Relaxed crystal structures

AgGaO2 (I-42d), relaxed in r2SCAN:
{"group": "I-42d", "cell": {"a": 5.113, "c": 8.276}, "sites": [["Ga", "4a", 0, 0, 0], ["Ag", "4b", 0, 0, 0.5], ["O", "8d", 0.1627, 0.25, 0.125]]}

AgGaO2 (I-42d), relaxed in r2SCANh:
{"group": "I-42d", "cell": {"a": 5.106, "c": 8.262}, "sites": [["Ga", "4a", 0, 0, 0], ["Ag", "4b", 0, 0, 0.5], ["O", "8d", 0.1616, 0.25, 0.125]]}

AgAlO2 (I-42d), relaxed in r2SCAN:
{"group": "I-42d", "cell": {"a": 4.981, "c": 8.159}, "sites": [["Al", "4a", 0, 0, 0], ["Ag", "4b", 0, 0, 0.5], ["O", "8d", 0.1429, 0.25, 0.125]]}

CsTlO2 (I-42d), relaxed in r2SCAN:
{"group": "I-42d", "cell": {"a": 6.57, "c": 8.127}, "sites": [["Tl", "4a", 0, 0, 0], ["Cs", "4b", 0, 0, 0.5], ["O", "8d", 0.1475, 0.25, 0.125]]}

RbTlO2 (Fdd2), relaxed in r2SCAN:
{"group": "Fdd2", "cell": {"a": 9.563, "b": 8.165, "c": 7.884}, "sites": [["Tl", "8a", 0, 0, 0.015], ["Rb", "8a", 0, 0, 0.5235], ["O", "16b", 0.2074, 0.0431, 0.0762]]}

CsTlO2 (Fdd2), relaxed in r2SCAN:
{"group": "Fdd2", "cell": {"a": 9.706, "b": 8.699, "c": 8.175}, "sites": [["Tl", "8a", 0, 0, 0.01], ["Cs", "8a", 0, 0, 0.5149], ["O", "16b", 0.1991, 0.0558, 0.0905]]}

TlInO2 (I-42d), relaxed in r2SCAN:
{"group": "I-42d", "cell": {"a": 5.983, "c": 8.427}, "sites": [["In", "4a", 0, 0, 0], ["Tl", "4b", 0, 0, 0.5], ["O", "8d", 0.1582, 0.25, 0.125]]}

CsInO2 (R-3m), relaxed in r2SCAN:
{"group": "R-3m", "cell": {"a": 3.422, "c": 20.103}, "sites": [["Cs", "3a", 0, 0, 0], ["In", "3b", 0, 0, 0.5], ["O", "6c", 0, 0, 0.2208]]}
